Relaxed point defects in InSiO3 (P-31m)

Each is one defect in a periodic cell, named by the atoms that it adds and removes. Nearby atoms may have rearranged, and its site needn't be the most stable one. Unless it was free, the lattice is the bulk crystal's, which may come from another functional.

In in place of one Si atom (In17O48Si15, charge +1, atomic moments summing to 1.8 μB), loosely relaxed in r2SCAN:
80
Lattice="-4.7497 -8.2267 0 -9.4993 0 0 0 0 -13.6536" pbc="T T T"
Si -11.791 -6.902 -13.629
Si -7.206 -6.905 -13.647
Si -9.498 -5.47 -13.65
O -10.329 -6.708 -12.677
O -8.038 -5.655 -12.699
O -10.058 -4.109 -12.664
O -8.027 -2.552 -12.67
O -3.251 -2.56 -12.717
O -10.401 -1.575 -12.663
O -5.633 -1.476 -12.704
O -7.697 -0.03 -12.681
O -3.014 -0.038 -12.677
O -5.852 -6.788 -12.517
O -12.57 -5.787 -12.508
O -5.345 -3.856 -12.546
In -11.839 -4.059 -11.57
In -7.183 -4.115 -11.567
In -9.474 -0.054 -11.568
In -4.744 0 -11.525
In -7.127 -4.116 -8.869
In -2.377 -4.108 -8.868
In -9.497 0.001 -8.869
In -4.752 -0.002 -8.855
O -8.599 -6.664 -7.807
O -3.851 -6.665 -7.806
O -10.976 -5.672 -7.81
O -6.224 -5.674 -7.806
O -8.928 -4.113 -7.807
O -4.178 -4.114 -7.807
O -6.224 -2.553 -7.81
O -1.474 -2.551 -7.806
O -8.599 -1.559 -7.806
O -3.847 -1.564 -7.804
O -6.556 0.001 -7.805
O -1.801 0.001 -7.809
Si -11.876 -6.854 -6.827
Si -7.124 -6.854 -6.827
Si -9.5 -5.482 -6.829
Si -4.752 -5.484 -6.827
Si -9.499 -2.742 -6.828
Si -4.751 -2.744 -6.827
Si -7.127 -1.372 -6.827
Si -2.374 -1.373 -6.826
O -10.403 -6.663 -5.85
O -5.651 -6.667 -5.849
O -8.025 -5.673 -5.846
O -3.278 -5.674 -5.847
O -10.071 -4.113 -5.849
O -5.324 -4.115 -5.849
O -8.026 -2.553 -5.85
O -3.276 -2.555 -5.844
O -5.653 -1.563 -5.849
O -0.901 -1.561 -5.849
O -7.699 0 -5.845
O -2.946 0 -5.848
In -11.871 -4.117 -4.788
In -7.125 -4.11 -4.787
In -4.752 0.001 -4.799
In -0.005 -0.001 -4.784
In -9.494 -8.226 -2.13
In -11.804 -4.11 -2.083
In -7.159 -4.065 -2.085
In -9.53 -0.057 -2.09
O -4.17 -3.885 -1.152
O -13.138 -6.82 -1.112
O -6.439 -5.788 -1.129
O -8.664 -6.712 -0.97
O -8.939 -4.111 -0.99
O -10.958 -2.542 -0.991
O -6.246 -2.54 -0.974
O -8.596 -1.567 -0.984
O -3.844 -1.482 -0.983
O -6.468 -0.032 -0.951
O -10.965 -5.654 -0.942
O -1.787 -0.019 -0.947
In -4.747 -5.485 -0.003
Si -9.497 -2.743 0
Si -4.744 -2.649 -0.031
Si -7.142 -1.384 -0.001
Si -2.361 -1.378 -0.003

In in place of one Si atom (In17O48Si15, charge +3), loosely relaxed in r2SCAN:
80
Lattice="-4.7497 -8.2267 0 -9.4993 0 0 0 0 -13.6536" pbc="T T T"
Si -11.792 -6.892 -13.646
O -10.329 -6.702 -12.7
O -8.037 -5.657 -12.713
O -10.053 -4.107 -12.677
O -3.263 -2.551 -12.728
O -8.029 -2.543 -12.682
O -0.912 -1.577 -12.671
O -5.637 -1.474 -12.73
O -7.687 -0.022 -12.686
O -3.017 -0.036 -12.702
O -5.343 -3.862 -12.574
O -5.85 -6.782 -12.54
O -12.575 -5.783 -12.528
In -7.18 -4.114 -11.61
In -2.345 -4.056 -11.617
In -9.478 -0.042 -11.621
In -4.748 0 -11.559
In -7.122 -4.116 -8.866
In -2.378 -4.118 -8.863
In -9.498 0 -8.856
In -4.75 -0.002 -8.871
O -13.342 -6.658 -7.835
O -8.596 -6.668 -7.82
O -10.969 -5.677 -7.827
O -6.222 -5.681 -7.831
O -8.924 -4.116 -7.819
O -4.189 -4.115 -7.834
O -10.972 -2.556 -7.827
O -6.223 -2.55 -7.826
O -8.597 -1.565 -7.826
O -3.848 -1.564 -7.82
O -6.556 -0.001 -7.825
O -1.807 -0.005 -7.83
Si -4.752 -5.488 -6.852
Si -11.868 -6.858 -6.848
Si -7.125 -6.859 -6.848
Si -9.498 -5.489 -6.846
Si -9.502 -2.746 -6.848
Si -4.75 -2.742 -6.848
Si -7.122 -1.37 -6.847
Si -2.376 -1.378 -6.846
O -10.402 -6.663 -5.865
O -5.647 -6.672 -5.88
O -8.022 -5.679 -5.866
O -3.28 -5.679 -5.875
O -10.065 -4.116 -5.866
O -5.321 -4.12 -5.874
O -3.278 -2.558 -5.866
O -8.028 -2.55 -5.873
O -10.401 -1.564 -5.874
O -5.655 -1.572 -5.864
O -7.696 0 -5.869
O -2.939 -0.004 -5.867
In -11.871 -4.122 -4.839
In -7.124 -4.109 -4.836
In -4.75 -0.006 -4.834
In -0.004 -0.002 -4.831
In -9.501 -8.219 -2.129
In -11.808 -4.106 -2.072
In -7.155 -4.065 -2.079
In -0.032 -0.051 -2.083
O -4.178 -3.876 -1.176
O -13.14 -6.812 -1.126
O -6.44 -5.787 -1.15
O -8.669 -6.711 -0.975
O -10.961 -5.652 -0.963
O -8.939 -4.106 -1.005
O -10.961 -2.542 -0.999
O -6.251 -2.525 -1.001
O -8.602 -1.559 -0.991
O -3.847 -1.475 -0.99
O -6.47 -0.024 -0.955
O -1.79 -0.02 -0.967
Si -4.753 -2.646 -0.05
Si -7.202 -6.902 -0.014
Si -9.496 -5.465 -0.012
In -4.745 -5.479 -0.028
Si -9.498 -2.738 -0.011
Si -7.146 -1.379 -0.014
Si -2.365 -1.375 -0.017

In in place of one Si atom (In17O48Si15, charge -1), loosely relaxed in r2SCAN:
80
Lattice="-4.7497 -8.2267 0 -9.4993 0 0 0 0 -13.6536" pbc="T T T"
O -10.336 -6.703 -12.701
O -8.045 -5.65 -12.714
O -10.069 -4.108 -12.68
O -8.031 -2.552 -12.679
O -3.246 -2.551 -12.718
O -10.399 -1.568 -12.679
O -5.65 -1.484 -12.701
O -7.709 -0.027 -12.714
O -3.014 -0.039 -12.7
O -5.873 -6.766 -12.527
O -12.577 -5.813 -12.528
O -5.301 -3.871 -12.529
In -9.5 -8.225 -11.595
In -7.132 -4.114 -11.622
In -2.371 -4.107 -11.623
In -9.498 -0.007 -11.626
In -14.242 -8.225 -8.914
In -7.126 -4.119 -8.916
In -2.377 -4.107 -8.916
In -4.749 0.001 -8.901
O -11.299 -8.225 -7.823
O -8.598 -6.667 -7.823
O -3.848 -6.666 -7.825
O -10.973 -5.668 -7.825
O -6.223 -5.673 -7.824
O -8.921 -4.112 -7.825
O -4.175 -4.113 -7.825
O -10.974 -2.556 -7.825
O -6.227 -2.556 -7.825
O -8.6 -1.557 -7.824
O -3.849 -1.559 -7.824
O -1.796 -0.001 -7.825
Si -11.875 -6.852 -6.846
Si -7.12 -6.856 -6.845
Si -9.496 -5.481 -6.846
Si -4.749 -5.484 -6.845
Si -9.498 -2.742 -6.848
Si -4.751 -2.745 -6.845
Si -7.126 -1.37 -6.846
Si -2.373 -1.374 -6.846
O -12.45 -8.224 -5.864
O -10.398 -6.666 -5.868
O -5.645 -6.671 -5.867
O -8.02 -5.671 -5.864
O -3.272 -5.667 -5.867
O -10.069 -4.114 -5.867
O -5.329 -4.115 -5.867
O -3.275 -2.558 -5.865
O -8.026 -2.55 -5.867
O -5.65 -1.559 -5.867
O -0.902 -1.563 -5.866
O -2.948 -0.002 -5.867
In -11.862 -4.115 -4.779
In -7.128 -4.103 -4.78
In -4.749 0.001 -4.796
In -0.006 -0.009 -4.781
In -9.501 -8.226 -2.094
In -11.844 -4.095 -2.074
In -7.154 -4.094 -2.074
In -9.501 -0.037 -2.073
O -13.127 -6.792 -1.18
O -6.446 -5.804 -1.18
O -4.182 -3.858 -1.184
O -8.676 -6.706 -0.982
O -10.961 -5.646 -0.974
O -8.944 -4.107 -1.003
O -6.254 -2.553 -0.974
O -10.958 -2.538 -1.005
O -8.594 -1.578 -1.001
O -3.846 -1.474 -0.984
O -6.479 -0.045 -0.983
O -1.785 -0.024 -0.973
In -4.751 -5.484 -0.052
Si -11.806 -6.899 -0.02
Si -7.198 -6.893 -0.02
Si -9.504 -5.483 -0.014
Si -9.499 -2.742 -0.007
Si -4.747 -2.66 -0.022
Si -7.123 -1.375 -0.013
Si -2.373 -1.367 -0.015

In in place of one Si atom (In17O48Si15, charge -3), loosely relaxed in r2SCAN:
80
Lattice="-4.7497 -8.2267 0 -9.4993 0 0 0 0 -13.6536" pbc="T T T"
Si -11.976 -7.01 -13.621
Si -7.19 -6.679 -13.62
Si -9.671 -5.51 -13.615
Si -4.55 -2.761 -13.615
Si -7 -1.514 -13.616
Si -2.298 -1.198 -13.605
Si -9.489 -2.74 -13.5
O -7.745 -8.139 -12.679
O -10.434 -6.754 -12.685
O -8.235 -5.579 -12.681
O -10.298 -4.073 -12.677
O -7.929 -2.777 -12.681
O -3.079 -2.4 -12.667
O -5.542 -1.554 -12.684
O -10.236 -1.373 -12.671
O -7.651 -0.236 -12.675
O -6.041 -6.427 -12.362
O -12.77 -6.138 -12.365
O -4.911 -3.882 -12.357
In -4.652 -7.775 -11.733
In -6.77 -4.41 -11.728
In -2.799 -4.264 -11.737
In -4.744 0.001 -11.605
In -4.756 -8.193 -8.981
In -7.105 -4.131 -8.978
In -2.415 -4.131 -8.98
In -4.76 -0.001 -8.895
O -11.306 -8.22 -7.804
O -8.605 -6.674 -7.805
O -3.859 -6.665 -7.789
O -10.98 -5.669 -7.823
O -6.232 -5.675 -7.79
O -8.908 -4.115 -7.84
O -4.189 -4.114 -7.791
O -6.242 -2.553 -7.821
O -1.5 -2.578 -7.841
O -3.868 -1.56 -7.803
O -8.622 -1.536 -7.839
O -1.807 -0.007 -7.825
Si -9.511 -2.743 -6.876
Si -2.38 -1.385 -6.85
Si -7.12 -6.863 -6.831
Si -11.886 -6.84 -6.828
Si -9.502 -5.475 -6.849
Si -4.759 -5.485 -6.813
Si -4.773 -2.752 -6.828
Si -7.15 -1.369 -6.847
O -10.402 -6.666 -5.856
O -10.08 -4.114 -5.889
O -8.041 -2.549 -5.885
O -5.667 -1.555 -5.854
O -0.912 -1.566 -5.89
O -2.958 -0.009 -5.858
O -12.464 -8.22 -5.845
O -5.649 -6.695 -5.845
O -8.027 -5.675 -5.847
O -3.267 -5.648 -5.847
O -5.365 -4.112 -5.847
O -3.289 -2.562 -5.846
In -4.757 -0.001 -4.758
In -11.865 -4.104 -4.727
In -7.157 -4.1 -4.734
In -0.018 -0.025 -4.733
In -4.719 -5.479 -2.216
In -11.514 -3.966 -2.001
In -7.406 -3.894 -2.001
In -9.549 -0.37 -2.003
In -4.738 0 -2.019
O -13.371 -7.031 -0.984
O -8.711 -6.636 -0.973
O -6.501 -5.472 -0.991
O -9.215 -4.137 -1.016
O -3.832 -3.959 -0.971
O -1.337 -2.277 -1.007
O -8.417 -1.803 -1.019
O -3.752 -1.464 -0.966
O -6.501 -0.12 -0.971
O -6.513 -8.04 -0.911
O -11.139 -5.741 -0.918
O -6.066 -2.672 -0.919

In in place of one Si atom (In17O48Si15, charge -2, atomic moments summing to 0.6 μB), loosely relaxed in r2SCAN:
80
Lattice="-4.7497 -8.2267 0 -9.4993 0 0 0 0 -13.6536" pbc="T T T"
Si -11.949 -7.043 -13.609
Si -7.237 -6.69 -13.606
Si -9.688 -5.516 -13.61
Si -4.54 -2.719 -13.602
Si -6.993 -1.524 -13.611
Si -2.297 -1.185 -13.606
Si -9.492 -2.742 -13.513
O -7.738 -8.137 -12.654
O -10.447 -6.749 -12.657
O -8.251 -5.572 -12.674
O -10.309 -4.07 -12.701
O -7.933 -2.787 -12.704
O -3.066 -2.399 -12.667
O -5.546 -1.563 -12.655
O -10.232 -1.371 -12.699
O -7.662 -0.251 -12.673
O -6.028 -6.41 -12.424
O -12.8 -6.133 -12.432
O -4.904 -3.904 -12.419
In -4.666 -7.769 -11.737
In -6.762 -4.407 -11.737
In -2.803 -4.278 -11.738
In -9.494 -8.225 -11.584
In -4.753 -8.182 -8.976
In -7.094 -4.136 -8.972
In -2.42 -4.135 -8.976
In -9.507 -8.226 -8.892
O -11.303 -8.217 -7.804
O -8.6 -6.674 -7.805
O -3.858 -6.664 -7.772
O -10.983 -5.663 -7.815
O -6.227 -5.672 -7.773
O -8.903 -4.115 -7.848
O -4.183 -4.115 -7.774
O -6.239 -2.559 -7.815
O -1.5 -2.578 -7.848
O -3.866 -1.56 -7.804
O -8.619 -1.531 -7.847
O -1.798 -0.002 -7.817
Si -9.497 -5.477 -6.855
Si -9.507 -2.742 -6.895
Si -7.143 -1.366 -6.854
Si -2.38 -1.383 -6.856
Si -7.119 -6.862 -6.824
Si -11.881 -6.841 -6.822
Si -4.756 -5.484 -6.799
Si -4.768 -2.749 -6.823
O -10.398 -6.663 -5.854
O -10.062 -4.109 -5.892
O -8.045 -2.539 -5.89
O -5.665 -1.555 -5.854
O -0.913 -1.578 -5.892
O -2.955 -0.009 -5.856
O -12.456 -8.223 -5.843
O -5.65 -6.684 -5.819
O -8.029 -5.675 -5.844
O -3.27 -5.657 -5.818
O -5.349 -4.111 -5.819
O -3.285 -2.555 -5.843
In -11.837 -4.095 -4.767
In -7.167 -4.084 -4.771
In -9.516 -0.046 -4.769
In -4.755 0 -4.761
In -11.44 -3.985 -2.034
In -7.44 -3.808 -2.032
In -9.602 -0.436 -2.036
In -4.74 -0.001 -2.043
In -4.734 -5.482 -1.844
O -9.245 -4.147 -1.051
O -8.4 -1.824 -1.052
O -13.342 -7.13 -1.021
O -6.61 -5.443 -1.017
O -3.767 -3.886 -1.005
O -1.335 -2.254 -1.047
O -6.525 -8.019 -0.916
O -8.742 -6.657 -0.948
O -11.155 -5.762 -0.922
O -6.044 -2.672 -0.92
O -3.757 -1.433 -0.945
O -6.474 -0.136 -0.947

In in place of one O atom (In17O47Si16, charge +1), loosely relaxed in r2SCAN:
80
Lattice="-4.7497 -8.2267 0 -9.4993 0 0 0 0 -13.6536" pbc="T T T"
O -7.665 -8.2 -12.712
O -10.419 -6.634 -12.699
O -5.625 -6.603 -12.692
O -8.02 -5.679 -12.694
O -12.737 -5.616 -12.716
O -10.054 -4.099 -12.698
O -5.301 -4.06 -12.694
O -7.959 -2.575 -12.706
O -3.238 -2.516 -12.682
O -10.342 -1.536 -12.684
O -5.636 -1.508 -12.708
In -13.824 -8.142 -11.875
In -9.424 -8.154 -11.632
In -7.076 -4.189 -11.597
In -11.834 -4.06 -11.588
In -7.19 -1.314 -9.941
In -4.981 -8.106 -9.017
In -9.358 -8.185 -8.885
In -7.184 -4.296 -8.875
In -2.41 -4.121 -8.887
O -6.533 -0.042 -7.865
O -3.878 -6.705 -7.802
O -8.601 -6.614 -7.808
O -11.004 -5.686 -7.829
O -6.226 -5.742 -7.792
O -8.969 -4.108 -7.82
O -4.208 -4.145 -7.819
O -6.301 -2.624 -7.818
O -1.521 -2.561 -7.814
O -3.902 -1.595 -7.819
O -8.636 -1.526 -7.839
O -1.908 -0.014 -7.79
Si -11.899 -6.873 -6.864
Si -9.548 -2.735 -6.855
Si -7.16 -6.874 -6.774
Si -9.54 -5.478 -6.824
Si -4.761 -5.525 -6.821
Si -4.789 -2.784 -6.843
Si -7.162 -1.394 -6.819
Si -2.428 -1.394 -6.819
O -10.423 -6.69 -5.88
O -10.114 -4.12 -5.861
O -5.353 -4.146 -5.858
O -3.32 -2.576 -5.855
O -8.085 -2.546 -5.859
O -5.694 -1.606 -5.863
O -0.943 -1.563 -5.859
O -7.687 -0.015 -5.869
O -5.68 -6.699 -5.82
O -8.055 -5.667 -5.835
O -3.294 -5.699 -5.848
O -3.025 -0.017 -5.832
In -7.154 -4.097 -4.8
In -2.41 -4.128 -4.792
In -9.493 -0.033 -4.8
In -4.835 -0.03 -4.772
In -14.227 -8.214 -2.097
In -7.113 -4.112 -2.107
In -2.362 -4.025 -2.113
In -9.513 -8.216 -2.049
O -10.928 -5.626 -1.057
O -6.159 -2.53 -1.054
O -6.498 -8.195 -0.999
O -8.584 -6.653 -1.007
O -13.33 -6.644 -0.99
O -6.211 -5.631 -1.005
O -8.886 -4.081 -0.994
O -4.136 -4.085 -0.996
O -10.94 -2.523 -0.999
O -8.56 -1.531 -0.973
O -3.807 -1.53 -0.997
O -11.363 -8.193 -0.842
Si -11.835 -6.701 -0.087
Si -7.067 -1.465 -0.076
Si -7.085 -6.84 -0.021
Si -9.457 -5.452 -0.036
Si -4.752 -5.435 -0.024
Si -9.487 -2.725 -0.005
Si -4.686 -2.711 -0.021
Si -2.315 -1.332 0

In in place of one O atom (In17O47Si16, charge +3), loosely relaxed in r2SCAN:
80
Lattice="-4.7497 -8.2267 0 -9.4993 0 0 0 0 -13.6536" pbc="T T T"
O -5.584 -6.679 -12.732
O -10.358 -6.637 -12.697
O -12.684 -5.764 -12.682
O -7.934 -5.695 -12.699
O -9.989 -4.113 -12.701
O -5.239 -4.146 -12.7
O -3.167 -2.583 -12.696
O -7.914 -2.528 -12.697
O -10.314 -1.57 -12.72
O -5.59 -1.614 -12.701
O -2.797 -0.021 -12.619
In -9.432 -8.219 -11.648
In -11.783 -4.152 -11.587
In -7.032 -4.158 -11.605
In -0.829 -0.007 -11.383
In -7.247 -1.204 -9.894
In -9.342 -8.143 -8.887
In -7.195 -4.247 -8.879
In -2.423 -4.089 -8.898
In -4.99 -8.067 -8.783
O -11.294 -8.217 -7.881
O -6.324 -2.527 -7.903
O -8.657 -1.47 -7.895
O -6.736 -8.207 -7.781
O -8.628 -6.576 -7.8
O -3.872 -6.634 -7.845
O -6.244 -5.73 -7.827
O -11.017 -5.639 -7.82
O -8.983 -4.063 -7.835
O -4.238 -4.098 -7.848
O -1.543 -2.516 -7.827
O -3.922 -1.554 -7.813
Si -11.903 -6.817 -6.863
Si -9.577 -2.705 -6.867
Si -4.81 -2.739 -6.872
Si -7.199 -6.833 -6.754
Si -4.79 -5.465 -6.837
Si -9.557 -5.432 -6.828
Si -2.463 -1.366 -6.799
Si -7.173 -1.337 -6.833
O -12.475 -8.193 -5.906
O -5.689 -6.67 -5.856
O -10.447 -6.643 -5.867
O -3.328 -5.654 -5.873
O -10.121 -4.071 -5.869
O -5.405 -4.095 -5.909
O -8.102 -2.493 -5.907
O -3.348 -2.549 -5.858
O -5.725 -1.571 -5.885
O -0.954 -1.512 -5.884
O -7.796 -8.207 -5.799
O -8.073 -5.62 -5.843
In -9.621 -8.225 -4.789
In -4.767 -8.216 -4.795
In -2.423 -4.101 -4.825
In -7.185 -4.037 -4.827
In -7.06 -4.185 -2.156
In -11.808 -4.059 -2.15
In -9.441 -0.022 -2.084
In -4.719 -0.025 -2.048
O -10.844 -5.641 -1.085
O -6.077 -2.612 -1.094
O -13.255 -6.691 -1.003
O -8.542 -6.706 -0.978
O -6.136 -5.689 -1.038
O -4.04 -4.152 -0.972
O -8.794 -4.115 -0.979
O -10.875 -2.562 -1.029
O -8.495 -1.572 -0.998
O -3.779 -1.56 -0.975
O -1.747 -0.017 -1.006
O -6.615 -0.017 -0.658
Si -7.041 -6.85 -0.075
Si -11.752 -6.666 -0.137
Si -6.988 -1.598 -0.141
Si -2.284 -1.414 -0.06
Si -9.382 -5.464 -0.015
Si -4.675 -5.512 -0.03
Si -9.419 -2.752 -0.027
Si -4.615 -2.797 -0.008

In in place of one O atom (In17O47Si16, charge +5), loosely relaxed in r2SCAN:
80
Lattice="-4.7497 -8.2267 0 -9.4993 0 0 0 0 -13.6536" pbc="T T T"
O -5.579 -6.678 -12.682
O -10.354 -6.631 -12.722
O -12.688 -5.818 -12.659
O -7.934 -5.678 -12.69
O -9.985 -4.095 -12.693
O -5.23 -4.143 -12.689
O -3.178 -2.561 -12.686
O -7.93 -2.436 -12.665
O -5.607 -1.607 -12.714
O -10.316 -1.549 -12.683
O -2.859 -0.003 -12.689
In -14.152 -8.214 -11.771
In -4.672 -0.002 -11.727
In -11.793 -4.147 -11.623
In -7.043 -4.106 -11.627
In -7.493 -0.377 -9.793
In -9.215 -8.2 -8.982
In -2.477 -4.091 -8.96
In -7.243 -4.147 -8.939
O -8.486 -1.558 -8.191
O -3.811 -6.569 -8.056
O -11.222 -8.201 -7.987
O -6.949 -8.217 -8.028
O -6.298 -2.592 -7.858
In -4.983 -8.206 -7.819
O -8.717 -6.573 -7.835
O -6.322 -5.673 -7.843
O -11.051 -5.591 -7.817
O -9.022 -4.087 -7.815
O -4.251 -4.099 -7.837
O -1.575 -2.542 -7.835
O -3.977 -1.611 -7.832
Si -11.913 -6.775 -6.918
Si -7.301 -6.802 -6.851
Si -4.841 -5.426 -6.907
Si -4.848 -2.765 -6.851
Si -7.145 -1.415 -6.915
Si -2.559 -1.393 -6.861
Si -9.608 -5.451 -6.83
Si -9.657 -2.822 -6.844
O -12.616 -8.223 -6.146
O -5.664 -6.827 -6.065
O -0.899 -1.37 -6.078
O -8.163 -2.492 -5.992
O -7.812 -8.214 -5.901
O -10.503 -6.692 -5.894
O -3.401 -5.712 -5.921
O -5.429 -4.134 -5.876
O -5.759 -1.543 -5.888
O -8.118 -5.65 -5.843
O -10.19 -4.09 -5.823
O -3.364 -2.549 -5.848
In -9.587 -8.225 -4.768
In -2.54 -4.167 -4.792
In -7.249 -4.029 -4.819
In -4.733 -8.198 -4.709
In -7.064 -4.221 -2.157
In -11.807 -4.006 -2.142
In -9.454 -0.01 -2.059
In -4.68 -0.008 -2.052
O -10.846 -5.594 -1.093
O -6.089 -2.644 -1.093
O -13.26 -6.696 -0.997
O -8.533 -6.662 -1.001
O -6.132 -5.696 -1
O -8.777 -4.08 -0.958
O -10.876 -2.532 -0.996
O -3.782 -1.573 -0.995
O -8.504 -1.545 -0.995
O -1.74 -0.004 -0.997
O -4.024 -4.158 -0.949
O -6.58 -0.007 -0.699
Si -11.729 -6.657 -0.172
Si -6.976 -1.585 -0.174
Si -7.064 -6.86 -0.034
Si -4.679 -5.498 -0.027
Si -9.374 -5.441 -0.017
Si -4.618 -2.794 -0.011
Si -9.426 -2.739 -0.021
Si -2.309 -1.375 -0.024

In in place of one O atom (In17O47Si16, charge -1), loosely relaxed in r2SCAN:
80
Lattice="-4.7497 -8.2267 0 -9.4993 0 0 0 0 -13.6536" pbc="T T T"
Si -7.175 -6.962 -13.63
O -3.339 -5.704 -12.792
O -5.394 -4.16 -12.751
O -8.059 -2.658 -12.772
O -10.396 -1.614 -12.771
O -5.756 -1.623 -12.789
O -10.559 -6.732 -12.744
O -5.682 -6.719 -12.725
O -8.081 -5.745 -12.682
O -10.136 -4.194 -12.736
O -3.302 -2.657 -12.744
O -2.951 -0.118 -12.711
In -9.02 -0.01 -11.918
In -11.9 -4.238 -11.595
In -7.155 -4.197 -11.607
In -6.12 -0.118 -11.205
In -2.436 -1.033 -10.658
In -14.092 -8.109 -9.023
In -9.205 -8.051 -8.973
In -11.714 -4.047 -8.901
In -6.955 -4.023 -8.887
O -11.057 -8.127 -7.755
O -6.361 -8.135 -7.751
O -13.168 -6.591 -7.81
O -10.781 -5.566 -7.78
O -6.044 -5.574 -7.798
O -8.742 -4.011 -7.795
O -3.996 -4.014 -7.803
O -10.819 -2.494 -7.782
O -6.054 -2.476 -7.803
O -8.436 -1.435 -7.816
O -8.41 -6.549 -7.745
O -3.693 -1.446 -7.739
Si -6.945 -1.261 -6.853
Si -11.683 -6.774 -6.839
Si -6.943 -6.762 -6.8
Si -9.312 -5.384 -6.797
Si -4.562 -5.404 -6.84
Si -9.325 -2.633 -6.842
Si -4.575 -2.644 -6.817
Si -2.211 -1.281 -6.808
O -12.598 -5.591 -5.859
O -7.857 -2.439 -5.858
O -12.261 -8.131 -5.827
O -7.516 -8.13 -5.789
O -5.467 -6.562 -5.831
O -10.227 -6.547 -5.802
O -7.836 -5.571 -5.813
O -9.874 -4.01 -5.823
O -5.135 -4.028 -5.841
O -3.105 -2.463 -5.809
O -10.234 -1.487 -5.838
O -5.499 -1.504 -5.817
In -9.355 -8.151 -4.785
In -14.074 -8.148 -4.816
In -11.692 -4.042 -4.812
In -6.944 -3.989 -4.809
In -7.195 -4.236 -2.14
In -2.448 -4.133 -2.141
In -4.812 -0.057 -2.068
In -0.067 -0.073 -2.13
O -3.916 -6.718 -1.067
O -11.001 -5.726 -1.119
O -4.241 -4.181 -1.06
O -6.241 -2.637 -1.134
O -1.517 -2.621 -1.058
O -8.643 -1.66 -1.075
O -1.856 -0.062 -1.073
O -8.66 -6.763 -0.965
O -6.309 -5.746 -1.028
O -8.967 -4.208 -1.025
O -3.886 -1.636 -1.044
O -6.702 -0.065 -0.95
Si -11.921 -6.796 -0.165
Si -7.151 -1.571 -0.171
Si -4.849 -5.535 -0.073
Si -9.566 -2.835 -0.067
Si -4.781 -2.797 -0.052
Si -2.402 -1.424 -0.073
Si -9.539 -5.582 -0.009

In in place of one O atom (In17O47Si16, charge -3), loosely relaxed in r2SCAN:
80
Lattice="-4.7497 -8.2267 0 -9.4993 0 0 0 0 -13.6536" pbc="T T T"
Si -7.264 -6.703 -13.637
O -8.158 -2.404 -12.87
O -5.83 -1.378 -12.859
O -7.917 -8.061 -12.76
O -10.58 -6.526 -12.756
O -5.756 -6.542 -12.753
O -3.409 -5.468 -12.777
O -10.238 -3.944 -12.755
O -5.511 -3.931 -12.766
O -0.994 -1.36 -12.77
O -8.162 -5.461 -12.729
O -3.418 -2.407 -12.719
In -13.715 -8.1 -11.95
In -2.507 -3.942 -11.594
In -7.281 -3.817 -11.535
In -9.831 -8.111 -11.427
In -7.526 -1.078 -9.742
In -5.249 -6.864 -9.627
In -3.141 -0.092 -9.303
In -6.932 -4.476 -8.927
In -11.807 -4.261 -8.856
O -10.885 -5.851 -7.839
O -8.757 -4.355 -7.774
O -10.843 -2.758 -7.75
O -6.103 -2.802 -7.759
O -8.465 -1.785 -7.771
O -3.662 -1.693 -7.773
O -6.521 -0.226 -7.836
O -8.414 -6.896 -7.68
O -13.333 -6.822 -7.702
O -4.046 -4.289 -7.693
O -1.6 -0.135 -7.571
O -6.144 -5.779 -7.449
Si -11.806 -7.083 -6.898
Si -9.39 -5.721 -6.847
Si -9.343 -2.951 -6.846
Si -4.608 -2.869 -6.825
Si -7.021 -1.569 -6.817
Si -2.218 -1.547 -6.752
Si -7.004 -7.053 -6.597
Si -4.608 -5.659 -6.642
O -10.328 -6.878 -5.911
O -9.951 -4.334 -5.854
O -7.9 -2.752 -5.793
O -3.154 -2.702 -5.799
O -10.262 -1.819 -5.765
O -5.528 -1.719 -5.843
O -7.562 -0.202 -5.786
O -12.622 -5.881 -5.747
O -7.992 -5.924 -5.655
O -5.118 -4.243 -5.689
O -5.536 -6.799 -5.577
O -2.797 -0.216 -5.632
In -11.734 -4.267 -4.787
In -6.993 -4.319 -4.784
In -9.358 -0.24 -4.763
In -4.692 -0.137 -4.778
In -9.607 -8.07 -2.079
In -4.932 -8.049 -2.13
In -7.306 -4.027 -2.133
In -2.522 -3.939 -2.121
O -6.345 -2.404 -1.18
O -6.716 -8.056 -1.056
O -3.994 -6.482 -1.078
O -11.103 -5.515 -1.076
O -9.111 -3.955 -1.074
O -4.327 -3.959 -1.054
O -1.64 -2.379 -1.056
O -8.745 -1.418 -1.138
O -11.493 -8.057 -1.044
O -8.739 -6.486 -1.037
O -6.379 -5.526 -1.037
O -3.971 -1.429 -1.042
Si -7.252 -1.288 -0.218
Si -12.014 -6.64 -0.118
Si -9.675 -2.57 -0.096
Si -4.889 -2.586 -0.078
Si -9.634 -5.328 -0.039
Si -4.935 -5.326 -0.046
Si -2.513 -1.174 -0.006
